Relaxed point defects in Na3NbSe4 (Fdd2)

Each is one defect in a periodic cell, named by the atoms that it adds and removes. Nearby atoms may have rearranged, and its site needn't be the most stable one. Unless it was free, the lattice is the bulk crystal's, which may come from another functional.

One Se vacancy (Na48Nb16Se63, charge +2), loosely relaxed in r2SCAN+rVV10:
127
Lattice="14.0179 0 -4.0994 0 -14.7618 4.0994 0 0 -16.3977" pbc="T T T"
Se 12.365 -1.709 -18.454
Nb 10.5 -0.256 -18.056
Na 11.37 -4.228 -17.289
Na 7.706 -3.779 -16.567
Se 9.013 -1.139 -16.383
Nb 10.502 -7.538 -16.019
Na 4.293 -3.307 -15.396
Na 9.698 -11.607 -15.244
Se 9.652 -5.447 -15.169
Na 0.658 -3.684 -14.585
Na 7.064 -7.42 -14.495
Se 12.406 -1.425 -14.45
Se 12.022 -8.396 -14.358
Se 2.266 -6.158 -14.357
Na 13.061 -11.032 -14.166
Nb 13.764 -3.336 -13.961
Se 6.845 -2.74 -13.954
Se 7.148 -12.057 -13.931
Se 2.074 -1.16 -13.709
Na 4.212 -11.953 -13.531
Se 11.329 -12.918 -13.054
Nb 0.522 -11.78 -13.112
Na 10.196 -2.676 -12.814
Na 3.572 -8.271 -12.553
Na 10.408 -6.523 -12.488
Na 13.743 -14.621 -12.415
Se 8.682 -8.82 -12.374
Se 5.445 -5.989 -12.374
Se 12.612 -4.678 -12.334
Na 0.095 -7.464 -12.169
Na 13.971 -7.188 -12.245
Se 4.71 -14.622 -12.084
Nb 7.368 -10.772 -11.909
Se 0.151 -4.579 -11.874
Nb 6.652 -3.979 -11.909
Se 13.777 -9.988 -11.622
Se 5.2 -10.143 -11.067
Se 8.816 -4.57 -10.968
Se 1.743 -12.044 -10.897
Na 3.253 -0.82 -10.884
Na 3.189 -4.862 -10.611
Na 10.763 -10.042 -10.54
Na 10.531 -14.007 -10.416
Se 12.411 -1.614 -10.372
Nb 3.309 -13.997 -10.28
Na 7.078 -7.402 -10.32
Se 5.447 -2.636 -10.296
Se 8.428 -12.082 -10.179
Na 7.008 -14.621 -10.128
Se 2.297 -7.741 -9.882
Na 6.986 -0.187 -9.902
Se 11.692 -7.222 -9.786
Nb 10.556 -0.19 -9.837
Na 11.304 -4.042 -8.952
Se 1.86 -2.612 -8.923
Se 12.153 -12.167 -8.776
Se 4.721 -13.442 -8.449
Na 6.358 -10.904 -8.433
Na 2.539 -10.698 -8.406
Na 7.664 -3.79 -8.391
Na 13.992 -0.171 -8.409
Se 5.376 -5.792 -8.345
Na 0.059 -0.011 -8.277
Se 8.643 -8.986 -8.215
Se 9.158 -1.207 -8.149
Nb 3.562 -7.286 -7.852
Se 4.653 -0.025 -7.812
Se 9.231 -14.681 -7.741
Nb 10.513 -7.56 -7.721
Na 4.35 -3.147 -7.152
Na 9.632 -11.546 -6.943
Se 4.497 -9.289 -6.868
Se 9.63 -5.468 -6.895
Se 1.567 -13.236 -6.4
Na 0.683 -3.643 -6.372
Na 13.277 -11.176 -6.279
Na 7.037 -7.326 -6.321
Se 12.447 -1.532 -6.252
Se 2.087 -6.31 -6.227
Se 12.007 -8.527 -6.056
Se 6.892 -12.067 -5.752
Nb 13.749 -3.484 -5.774
Se 6.986 -2.795 -5.7
Nb 0.205 -11.393 -5.649
Se 2.638 -1.941 -4.962
Se 11.392 -12.857 -4.835
Na 10.122 -2.822 -4.764
Na 3.853 -12.037 -4.689
Na 3.597 -8.207 -4.287
Na 10.408 -6.636 -4.276
Se 8.601 -8.902 -4.237
Se 5.427 -5.994 -4.192
Se 12.611 -4.785 -4.106
Se 1.425 -10.126 -4.009
Na 0.059 -7.564 -3.977
Nb 7.29 -10.834 -3.729
Se 0.041 -4.7 -3.709
Nb 6.705 -4.038 -3.669
Se 5.2 -10.121 -2.743
Na 3.115 -4.711 -2.72
Se 8.847 -4.692 -2.743
Na 10.619 -10.091 -2.289
Na 3.372 -0.882 -2.327
Na 10.659 -14.033 -2.219
Se 8.449 -12.163 -2.077
Na 7.058 -7.435 -2.144
Se 1.506 -13.145 -2.017
Se 5.55 -2.721 -2.006
Na 6.948 -0.184 -1.987
Na 7.045 -14.688 -1.856
Nb 3.425 -14.559 -1.653
Se 11.734 -7.311 -1.686
Se 2.309 -7.541 -1.615
Na 2.842 -10.626 -0.969
Se 1.872 -2.813 -0.742
Se 12.21 -12.181 -0.444
Na 6.429 -11.029 -0.208
Se 8.669 -9.036 -0.062
Se 5.532 -5.83 -0.131
Se 4.875 -13.616 0.05
Na 0.049 -0.379 0.038
Na 0.002 -7.345 0.235
Se 9.298 -14.76 0.361
Nb 3.652 -7.216 0.375
Se 4.517 -9.32 1.224
Se 1.418 -13.473 1.92
Se 0.856 -9.65 2.299

One Se vacancy (Na48Nb16Se63, charge +1, atomic moments summing to 0.8 μB), loosely relaxed in r2SCAN+rVV10:
127
Lattice="14.0179 0 -4.0994 0 -14.7618 4.0994 0 0 -16.3977" pbc="T T T"
Se 12.373 -1.69 -18.51
Na 6.919 -0.138 -18.32
Nb 10.499 -0.257 -18.061
Na 11.345 -4.154 -17.233
Na 7.667 -3.759 -16.564
Se 8.646 -9.02 -16.414
Se 9.029 -1.169 -16.387
Nb 10.48 -7.525 -15.993
Na 4.287 -3.014 -15.377
Na 9.675 -11.668 -15.29
Se 9.624 -5.427 -15.156
Na 0.664 -3.679 -14.575
Na 7.035 -7.375 -14.506
Se 12.412 -1.437 -14.471
Se 11.979 -8.374 -14.309
Se 2.265 -6.137 -14.342
Na 13.022 -11.04 -14.224
Se 0.988 -9.618 -13.977
Nb 13.744 -3.363 -13.965
Se 7.122 -12.029 -13.943
Se 6.883 -2.714 -13.91
Na 4.171 -11.948 -13.48
Se 2.254 -1.463 -13.494
Se 11.303 -12.922 -13.052
Nb 0.512 -11.782 -13.099
Na 10.177 -2.696 -12.844
Na 3.517 -8.296 -12.581
Na 13.823 -14.672 -12.491
Na 10.394 -6.543 -12.469
Se 8.619 -8.803 -12.357
Se 5.45 -5.991 -12.363
Se 12.602 -4.682 -12.309
Na 13.977 -7.194 -12.224
Se 4.583 -14.637 -12.133
Na 0.063 -7.515 -12.119
Nb 7.318 -10.769 -11.907
Se 0.08 -4.628 -11.871
Nb 6.673 -3.991 -11.893
Se 13.837 -10.011 -11.697
Se 5.142 -10.166 -11.059
Se 8.834 -4.586 -10.956
Se 1.556 -12.401 -10.833
Na 3.335 -0.794 -10.768
Na 10.782 -10.076 -10.658
Na 3.149 -4.826 -10.743
Na 10.521 -14.019 -10.423
Se 12.437 -1.601 -10.353
Na 7.035 -7.396 -10.289
Na 6.887 -14.583 -10.229
Se 8.408 -12.091 -10.213
Se 5.482 -2.686 -10.244
Nb 3.301 -14.181 -10.13
Na 6.969 -0.18 -9.991
Se 2.289 -7.702 -9.905
Se 11.696 -7.272 -9.777
Nb 10.576 -0.171 -9.83
Na 11.334 -4.041 -8.959
Se 1.856 -2.66 -8.953
Se 12.136 -12.129 -8.828
Na 2.586 -10.771 -8.611
Se 4.744 -13.421 -8.36
Na 6.341 -10.943 -8.426
Na 7.677 -3.8 -8.379
Se 5.396 -5.829 -8.298
Na 0.042 -0.013 -8.298
Se 8.625 -9.001 -8.197
Se 9.155 -1.171 -8.154
Nb 3.548 -7.298 -7.855
Se 4.655 0 -7.88
Se 9.27 -14.673 -7.745
Nb 10.51 -7.589 -7.71
Na 4.347 -3.169 -7.174
Na 9.657 -11.549 -6.944
Se 4.432 -9.334 -6.892
Se 9.65 -5.477 -6.903
Se 1.533 -13.266 -6.397
Na 0.707 -3.64 -6.385
Na 13.286 -11.17 -6.337
Na 7.025 -7.369 -6.3
Se 2.091 -6.323 -6.211
Se 12.45 -1.526 -6.241
Se 12 -8.538 -6.026
Nb 13.761 -3.478 -5.778
Se 6.951 -12.04 -5.73
Nb 0.212 -11.385 -5.685
Se 6.992 -2.793 -5.718
Se 2.661 -1.925 -5.014
Se 11.416 -12.832 -4.838
Na 3.878 -11.99 -4.808
Na 10.155 -2.793 -4.713
Na 3.595 -8.195 -4.287
Na 10.405 -6.609 -4.259
Na 0.001 -0.131 -4.299
Se 8.597 -8.864 -4.183
Se 5.45 -5.999 -4.178
Se 12.644 -4.803 -4.115
Se 1.427 -10.116 -4.043
Na 0.055 -7.561 -3.923
Nb 7.296 -10.814 -3.701
Se 0.062 -4.679 -3.724
Nb 6.719 -4.027 -3.683
Se 5.183 -10.128 -2.744
Na 3.17 -4.734 -2.652
Se 8.856 -4.66 -2.729
Na 3.378 -0.838 -2.389
Na 10.662 -10.075 -2.325
Na 10.71 -13.986 -2.188
Se 1.503 -13.138 -2.076
Se 8.453 -12.152 -2.059
Na 7.04 -7.429 -2.076
Se 5.555 -2.691 -2.051
Na 7.037 -14.677 -1.901
Nb 3.426 -14.539 -1.719
Se 11.722 -7.293 -1.651
Se 2.291 -7.556 -1.589
Na 2.905 -10.703 -0.887
Se 1.877 -2.791 -0.763
Se 12.155 -12.024 -0.502
Na 6.436 -11.023 -0.208
Se 5.489 -5.755 -0.134
Se 4.875 -13.576 -0.033
Na 0.148 -0.347 0.012
Na 0.021 -7.376 0.335
Se 9.272 -14.752 0.374
Nb 3.649 -7.183 0.385
Se 4.572 -9.276 1.219
Se 1.48 -13.433 1.875

One Nb vacancy (Na48Nb15Se64, charge -5), loosely relaxed in r2SCAN+rVV10:
127
Lattice="14.0179 0 -4.0994 0 -14.7618 4.0994 0 0 -16.3977" pbc="T T T"
Se 12.289 -1.618 -18.577
Nb 10.462 -0.144 -18.13
Na 10.837 -3.548 -16.844
Na 14.001 -0.032 -16.599
Se 9.036 -1.12 -16.469
Nb 10.434 -7.609 -16.062
Na 6.117 -2.799 -16.055
Se 4.975 -0.192 -16.145
Se 13.267 -4.953 -15.995
Na 9.875 -11.325 -15.259
Se 9.476 -5.562 -15.204
Na 13.55 -11.319 -14.528
Na 7.037 -7.317 -14.524
Se 11.899 -8.654 -14.416
Nb 14.015 -3.268 -14.41
Se 12.48 -1.402 -14.442
Se 2.034 -6.364 -14.325
Na 0.524 -3.779 -14.328
Na 6.832 -14.717 -14.128
Se 7.226 -11.842 -14.025
Na 3.324 -0.509 -13.892
Se 7.491 -2.587 -13.586
Se 11.343 -12.811 -13.165
Na 10.646 -6.499 -12.663
Na 10.498 -2.769 -12.672
Na 3.676 -8.19 -12.581
Se 1.501 -10.092 -12.366
Se 5.535 -5.868 -12.434
Se 12.86 -4.626 -12.439
Se 8.629 -8.695 -12.331
Na 0.023 -7.639 -12.298
Na 3.463 -12.534 -12.086
Se 1.732 -2.469 -12.14
Nb 7.363 -10.698 -11.94
Nb 6.93 -4.011 -11.777
Na 11.042 -10.221 -11.233
Se 5.199 -10.109 -11.021
Se 9.004 -4.84 -10.837
Na 3.374 -4.526 -10.772
Na 10.6 -13.998 -10.541
Se 1.357 -13.392 -10.363
Na 3.396 -0.862 -10.405
Se 8.492 -12.051 -10.289
Na 6.949 -7.416 -10.298
Na 6.926 -0.041 -10.287
Se 12.432 -1.655 -10.232
Se 5.76 -2.72 -10.112
Se 2.366 -7.306 -9.984
Na 6.725 -14.441 -9.936
Se 11.8 -7.46 -9.898
Nb 10.594 -0.132 -9.852
Na 11.635 -4.446 -9.413
Se 12.1 -11.935 -8.968
Se 1.934 -2.799 -8.699
Na 2.703 -11.84 -8.496
Na 6.261 -11.215 -8.467
Na 7.891 -3.814 -8.378
Se 8.547 -8.919 -8.238
Na 0.014 -7.215 -8.204
Se 5.499 -5.869 -8.192
Se 9.038 -0.986 -8.23
Na 0.211 -0.324 -8.182
Nb 10.51 -7.595 -7.853
Nb 3.571 -7.28 -7.895
Se 9.436 -14.604 -7.829
Se 4.896 -13.667 -7.846
Se 0.141 -10.127 -7.76
Se 4.719 -0.063 -7.763
Na 9.814 -11.458 -7.194
Na 4.42 -3.128 -7.184
Se 4.346 -9.432 -7.095
Se 9.915 -5.407 -7.053
Na 13.359 -11.19 -6.365
Na 0.782 -3.727 -6.359
Na 6.887 -7.611 -6.269
Se 2.129 -6.403 -6.176
Se 12.441 -1.462 -6.213
Se 1.495 -13.355 -6.123
Se 11.896 -8.584 -6.13
Se 7.313 -11.894 -5.761
Se 7.135 -2.852 -5.842
Nb 0.272 -11.347 -5.703
Nb 13.766 -3.406 -5.703
Na 4.283 -12.218 -5.319
Se 11.443 -12.792 -4.899
Se 2.694 -1.937 -4.867
Na 10.215 -2.698 -4.605
Na 3.648 -8.287 -4.376
Na 10.367 -6.535 -4.336
Se 5.505 -6.067 -4.161
Na 0.035 -0.12 -4.224
Se 12.594 -4.759 -4.108
Na 13.994 -0.012 -4.1
Se 1.405 -10.057 -4.016
Se 8.505 -8.681 -4.044
Na 13.961 -7.3 -3.968
Na 0.09 -7.509 -3.931
Nb 6.792 -4.069 -3.798
Nb 7.324 -10.738 -3.686
Se 0.162 -4.621 -3.641
Se 5.062 -10.373 -2.908
Na 10.967 -10.218 -2.944
Se 8.896 -4.582 -2.714
Na 3.24 -4.619 -2.568
Se 5.506 -2.634 -2.425
Na 10.647 -13.973 -2.255
Se 1.482 -13.241 -2.088
Se 8.478 -12.077 -2.055
Na 3.427 -0.741 -2.048
Na 7.221 -7.057 -1.907
Na 7.041 -14.669 -1.846
Se 11.606 -7.52 -1.782
Se 2.322 -7.4 -1.718
Nb 3.43 -14.576 -1.639
Na 2.754 -10.789 -0.864
Se 12.14 -11.952 -0.77
Se 1.812 -2.753 -0.557
Na 6.34 -11.004 -0.26
Se 8.508 -8.984 -0.051
Se 4.859 -13.545 0.005
Se 5.379 -5.653 -0.021
Se 9.202 -14.672 0.313
Se 0.085 -10.158 0.375
Nb 3.539 -7.144 0.352
Se 4.437 -9.249 1.113
Se 1.524 -13.384 1.919
Nb 0.303 -11.4 2.427

One Nb vacancy (Na48Nb15Se64, charge -4, atomic moments summing to 0.6 μB), loosely relaxed in r2SCAN+rVV10:
127
Lattice="14.0179 0 -4.0994 0 -14.7618 4.0994 0 0 -16.3977" pbc="T T T"
Se 12.324 -1.617 -18.56
Nb 10.483 -0.152 -18.122
Na 10.694 -3.593 -16.976
Se 9.041 -1.129 -16.475
Se 13.206 -4.841 -16.164
Se 4.962 -0.183 -16.151
Nb 10.44 -7.625 -16.048
Na 5.928 -2.838 -16.007
Na 9.819 -11.44 -15.292
Se 9.473 -5.579 -15.199
Na 13.528 -11.323 -14.531
Na 7.034 -7.36 -14.547
Se 12.407 -1.43 -14.457
Se 11.942 -8.597 -14.393
Na 0.596 -3.743 -14.38
Nb 13.83 -3.357 -14.381
Se 2.054 -6.338 -14.306
Na 6.861 -14.745 -14.111
Se 7.172 -11.864 -14.011
Na 3.396 -0.41 -13.857
Se 7.446 -2.58 -13.614
Se 11.339 -12.813 -13.151
Na 10.406 -2.722 -12.655
Na 3.67 -8.194 -12.576
Na 10.583 -6.523 -12.641
Na 13.95 -14.729 -12.482
Se 12.887 -4.657 -12.459
Se 8.628 -8.721 -12.357
Se 5.569 -5.879 -12.441
Se 1.487 -10.081 -12.343
Na 0.034 -7.587 -12.266
Na 14.015 -7.299 -12.247
Na 3.454 -12.514 -12.095
Nb 7.34 -10.705 -11.941
Nb 6.937 -3.999 -11.791
Se 1.803 -2.517 -11.848
Na 11.025 -10.212 -11.169
Se 5.189 -10.094 -11.002
Se 9.034 -4.776 -10.847
Na 3.487 -4.659 -10.688
Na 10.549 -13.991 -10.552
Na 3.533 -0.716 -10.385
Se 1.36 -13.406 -10.346
Se 8.49 -12.043 -10.291
Na 6.99 -7.422 -10.314
Se 12.463 -1.673 -10.278
Na 6.955 -0.026 -10.273
Se 5.759 -2.709 -10.127
Na 6.748 -14.418 -9.989
Se 2.319 -7.31 -9.984
Se 11.801 -7.377 -9.903
Nb 10.615 -0.157 -9.859
Na 11.562 -4.299 -9.162
Se 12.127 -12.002 -8.938
Se 1.921 -2.743 -8.873
Na 2.727 -11.816 -8.514
Na 6.294 -11.175 -8.466
Na 7.87 -3.822 -8.379
Se 8.571 -8.939 -8.259
Se 5.486 -5.87 -8.224
Se 9.075 -1.03 -8.235
Na 0.092 -0.207 -8.23
Se 4.944 -13.625 -7.873
Nb 10.515 -7.589 -7.857
Nb 3.559 -7.28 -7.912
Se 9.434 -14.608 -7.822
Se 0.111 -10.17 -7.757
Se 4.757 -0.037 -7.789
Na 9.817 -11.477 -7.175
Na 4.477 -3.116 -7.194
Se 4.321 -9.426 -7.103
Se 9.837 -5.441 -7.003
Na 0.779 -3.695 -6.352
Na 13.379 -11.184 -6.34
Na 6.935 -7.579 -6.276
Se 1.513 -13.379 -6.155
Se 11.918 -8.578 -6.155
Se 2.125 -6.368 -6.205
Se 12.452 -1.472 -6.219
Se 7.307 -11.892 -5.764
Se 7.129 -2.843 -5.842
Nb 0.279 -11.381 -5.7
Nb 13.794 -3.4 -5.691
Na 4.284 -12.159 -5.318
Se 2.717 -1.973 -4.953
Se 11.462 -12.824 -4.899
Na 10.209 -2.71 -4.621
Na 3.64 -8.276 -4.385
Na 10.406 -6.564 -4.324
Se 5.495 -6.066 -4.187
Na 0.039 -0.116 -4.232
Se 8.532 -8.7 -4.058
Se 12.617 -4.751 -4.104
Se 1.42 -10.075 -4.036
Na 13.977 -7.299 -3.956
Na 0.106 -7.511 -3.942
Nb 6.781 -4.072 -3.806
Nb 7.328 -10.742 -3.686
Se 0.185 -4.618 -3.631
Se 5.072 -10.34 -2.905
Na 10.944 -10.224 -2.894
Se 8.891 -4.614 -2.751
Na 3.264 -4.641 -2.538
Se 5.516 -2.639 -2.41
Na 10.645 -13.975 -2.256
Se 1.494 -13.254 -2.109
Se 8.473 -12.091 -2.055
Na 3.433 -0.74 -2.063
Na 7.236 -7.098 -1.939
Na 7.061 -14.676 -1.836
Se 11.621 -7.523 -1.76
Nb 3.445 -14.585 -1.676
Se 2.325 -7.417 -1.707
Na 2.746 -10.781 -0.895
Se 12.15 -11.972 -0.759
Se 1.844 -2.737 -0.54
Na 6.321 -11.009 -0.26
Na 13.992 -14.755 -0.01
Se 4.854 -13.577 -0.007
Se 8.535 -9.028 -0.039
Se 5.402 -5.697 -0.044
Se 9.223 -14.678 0.322
Se 0.078 -10.154 0.39
Nb 3.542 -7.154 0.363
Se 4.408 -9.267 1.125
Se 1.535 -13.377 1.922
Nb 0.308 -11.396 2.437

One interstitial Se atom (Na48Nb16Se65, charge -2), loosely relaxed in r2SCAN+rVV10:
129
Lattice="14.0179 0 -4.0994 0 -14.7618 4.0994 0 0 -16.3977" pbc="T T T"
Se 12.603 -1.398 -18.361
Nb 10.571 -0.169 -18.164
Na 11.39 -3.792 -17.002
Se 9.092 -1.218 -16.558
Na 7.707 -3.828 -16.541
Se 8.533 -8.929 -16.386
Se 5.551 -5.822 -16.344
Nb 10.464 -7.553 -15.983
Na 9.618 -11.569 -15.477
Na 4.412 -3.2 -15.356
Se 9.702 -5.422 -15.116
Na 13.377 -11.146 -14.511
Na 0.727 -3.516 -14.471
Se 12.348 -1.674 -14.545
Na 7.037 -7.392 -14.391
Se 11.905 -8.539 -14.313
Se 2.152 -6.221 -14.319
Nb 13.765 -3.491 -14.002
Se 7.013 -12.022 -13.897
Se 7.061 -2.778 -13.903
Se 11.167 -12.735 -13.235
Se 2.853 -2.04 -13.124
Na 3.916 -11.969 -13.012
Na 10.239 -2.871 -12.848
Na 3.621 -8.182 -12.469
Na 10.397 -6.605 -12.453
Se 12.641 -4.813 -12.362
Se 8.579 -8.821 -12.309
Se 5.481 -5.97 -12.3
Se 1.474 -10.113 -12.24
Na 0.053 -7.576 -12.117
Na 13.979 -7.356 -12.073
Se 4.674 -14.753 -11.937
Na 13.692 -14.131 -11.93
Nb 7.285 -10.786 -11.858
Se 0.084 -4.718 -11.934
Se 9.215 -0.121 -11.912
Nb 6.734 -3.978 -11.848
Na 10.972 -10.422 -11.378
Na 3.125 -4.57 -10.97
Se 5.162 -10.151 -10.919
Se 8.859 -4.617 -10.886
Na 10.381 -14.207 -10.602
Na 3.311 -0.684 -10.464
Se 12.45 -1.67 -10.336
Se 1.451 -13.313 -10.172
Se 8.431 -12.132 -10.213
Na 7.11 -7.349 -10.185
Se 5.562 -2.637 -10.225
Na 6.977 -14.657 -10.071
Na 6.929 -0.084 -10.032
Nb 3.441 -14.62 -9.859
Se 2.316 -7.345 -9.869
Nb 10.559 -0.25 -9.911
Se 11.671 -6.755 -9.777
Nb 14.015 -11.22 -9.616
Se 12.47 -13.201 -9.168
Se 1.858 -2.723 -8.913
Na 11.299 -3.954 -8.783
Se 11.954 -10.028 -8.747
Na 14.016 -0.026 -8.396
Na 2.655 -11.326 -8.292
Na 6.436 -10.928 -8.319
Na 7.676 -3.764 -8.33
Na 0.398 -0.19 -8.266
Se 4.89 -13.596 -8.211
Se 5.466 -5.764 -8.194
Se 9.138 -1.158 -8.163
Se 8.592 -8.869 -8.141
Na 14.002 -7.636 -8.101
Nb 10.567 -7.522 -7.757
Nb 3.562 -7.184 -7.818
Se 4.71 -0.069 -7.789
Na 10.059 -11.894 -7.706
Se 0.004 -10.199 -7.734
Na 4.295 -3.206 -7.139
Se 4.393 -9.297 -6.982
Se 9.597 -5.418 -6.852
Na 13.195 -10.955 -6.276
Na 0.637 -3.72 -6.324
Se 12.472 -1.391 -6.257
Na 7.092 -7.278 -6.244
Se 1.735 -13.059 -6.076
Se 2.099 -6.274 -6.118
Se 12.024 -8.14 -5.88
Nb 13.754 -3.33 -5.664
Se 6.924 -2.738 -5.66
Se 7 -11.975 -5.638
Se 11.332 -12.856 -5.042
Na 10.013 -2.887 -5.034
Se 2.635 -1.989 -4.919
Na 3.873 -11.949 -4.552
Na 3.581 -8.204 -4.346
Na 10.401 -6.479 -4.219
Se 8.602 -8.768 -4.136
Se 5.44 -5.975 -4.116
Na 14.006 -7.095 -3.963
Se 12.571 -4.539 -3.956
Se 1.494 -10.095 -3.879
Se 9.392 -0.066 -3.867
Nb 7.327 -10.724 -3.633
Nb 6.7 -3.999 -3.632
Se 0.042 -4.656 -3.529
Na 10.977 -10.069 -2.816
Na 3.061 -4.543 -2.794
Se 5.213 -10.02 -2.673
Se 8.857 -4.58 -2.711
Na 10.658 -13.921 -2.354
Na 3.399 -0.794 -2.266
Se 1.635 -13.172 -2.002
Se 8.475 -12.064 -1.979
Na 7.001 -7.395 -2.037
Se 5.544 -2.706 -1.954
Na 6.98 -0.168 -2.049
Na 7.096 -14.625 -1.94
Nb 3.491 -14.623 -1.615
Se 2.383 -7.319 -1.648
Se 11.709 -7.332 -1.632
Na 2.591 -10.416 -1.072
Se 12.167 -12.006 -0.713
Se 1.874 -2.667 -0.641
Na 6.281 -11.001 -0.143
Na 14.015 -14.724 -0.044
Se 4.986 -13.71 0.053
Nb 3.606 -7.185 0.418
Se 0.023 -10.065 0.488
Se 4.304 -9.354 1.241
Se 1.564 -13.337 1.961
Nb 0.302 -11.367 2.479

One interstitial Se atom (Na48Nb16Se65, charge -1, atomic moments summing to 0.7 μB), loosely relaxed in r2SCAN+rVV10:
129
Lattice="14.0179 0 -4.0994 0 -14.7618 4.0994 0 0 -16.3977" pbc="T T T"
Se 12.6 -1.44 -18.393
Na 6.994 -0.144 -18.364
Nb 10.6 -0.161 -18.119
Na 11.339 -3.768 -17.003
Na 7.699 -3.811 -16.527
Se 9.15 -1.205 -16.485
Se 8.549 -8.946 -16.385
Se 5.504 -5.8 -16.363
Nb 10.463 -7.556 -15.972
Se 4.711 -0.011 -16.026
Na 9.636 -11.608 -15.453
Na 4.407 -3.184 -15.338
Se 9.688 -5.423 -15.125
Na 13.397 -11.125 -14.55
Na 0.722 -3.579 -14.487
Na 7.013 -7.387 -14.432
Se 12.438 -1.541 -14.42
Se 11.905 -8.522 -14.28
Se 2.119 -6.243 -14.304
Se 7.037 -12.006 -13.879
Nb 13.755 -3.459 -13.936
Se 7.069 -2.737 -13.886
Se 11.255 -12.744 -13.189
Se 2.794 -2.017 -13.13
Na 3.905 -11.972 -12.987
Na 10.216 -2.784 -12.822
Na 3.633 -8.171 -12.482
Na 10.378 -6.564 -12.466
Se 1.455 -10.07 -12.299
Se 8.524 -8.766 -12.314
Se 5.478 -5.942 -12.333
Se 12.607 -4.754 -12.271
Na 13.837 -14.378 -12.166
Na 0.058 -7.526 -12.098
Na 13.984 -7.3 -12.141
Se 0.01 -4.662 -11.89
Nb 6.745 -3.968 -11.853
Se 9.251 -0.026 -11.917
Nb 7.273 -10.76 -11.843
Na 11.028 -10.179 -11.55
Na 3.124 -4.588 -10.987
Se 5.128 -10.154 -10.916
Se 8.866 -4.614 -10.881
Na 10.438 -14.074 -10.584
Na 3.353 -0.753 -10.476
Se 1.505 -13.271 -10.261
Se 12.464 -1.62 -10.297
Se 8.438 -12.063 -10.188
Na 7.057 -7.33 -10.199
Se 5.57 -2.647 -10.221
Na 7.014 -14.606 -10.057
Na 6.939 -0.093 -10.052
Nb 3.455 -14.617 -9.87
Se 2.32 -7.345 -9.887
Nb 10.563 -0.203 -9.895
Se 11.656 -7.075 -9.797
Se 12.543 -13.167 -9.01
Se 11.89 -10.499 -8.851
Na 11.331 -4.049 -8.948
Se 1.889 -2.777 -8.899
Na 2.712 -11.283 -8.413
Na 6.36 -10.922 -8.346
Na 7.668 -3.73 -8.34
Se 4.889 -13.599 -8.202
Se 5.456 -5.764 -8.194
Se 9.127 -1.129 -8.176
Na 0.491 -0.253 -8.16
Se 8.55 -8.866 -8.119
Se 0.074 -10.165 -7.772
Nb 3.554 -7.188 -7.825
Se 4.712 -0.051 -7.801
Nb 10.47 -7.459 -7.733
Na 9.668 -11.674 -7.32
Na 4.305 -3.225 -7.084
Se 4.377 -9.299 -6.966
Se 9.61 -5.343 -6.874
Na 13.246 -11.116 -6.335
Na 0.673 -3.693 -6.3
Se 1.702 -13.175 -6.166
Na 7.021 -7.293 -6.227
Se 12.456 -1.416 -6.239
Se 2.092 -6.276 -6.129
Se 11.963 -8.258 -6.002
Se 7.028 -11.969 -5.68
Nb 13.743 -3.358 -5.678
Nb 0.143 -11.285 -5.619
Se 6.954 -2.735 -5.65
Se 11.316 -12.822 -4.982
Na 10.053 -2.842 -4.943
Se 2.639 -1.959 -4.919
Na 3.856 -11.972 -4.615
Na 3.599 -8.182 -4.331
Na 0.009 -0.005 -4.253
Na 10.405 -6.503 -4.231
Se 8.591 -8.763 -4.127
Se 5.437 -5.956 -4.108
Se 1.477 -10.078 -3.959
Na 0.012 -7.578 -3.987
Se 12.578 -4.602 -3.981
Na 13.971 -7.184 -3.936
Se 9.382 -0.025 -3.795
Nb 7.32 -10.73 -3.65
Se 14 -10.114 -3.664
Se 0.019 -4.654 -3.571
Nb 6.717 -3.99 -3.621
Na 10.943 -10.107 -2.762
Na 3.07 -4.569 -2.765
Se 5.192 -10.064 -2.706
Se 8.87 -4.591 -2.699
Na 10.646 -13.94 -2.319
Na 3.407 -0.801 -2.261
Se 1.645 -13.146 -1.998
Se 8.467 -12.064 -1.994
Na 7.001 -7.382 -2.028
Se 5.565 -2.689 -1.952
Na 7.1 -14.631 -1.935
Nb 3.507 -14.599 -1.617
Se 11.712 -7.352 -1.621
Se 2.34 -7.347 -1.647
Na 2.598 -10.433 -1.046
Se 12.173 -12.028 -0.707
Se 1.862 -2.686 -0.659
Na 14.016 -14.737 -0.064
Na 6.291 -11.013 -0.145
Se 5.003 -13.708 0.057
Nb 3.576 -7.183 0.417
Se 4.314 -9.34 1.227
Se 1.584 -13.332 1.963
Nb 0.293 -11.372 2.453
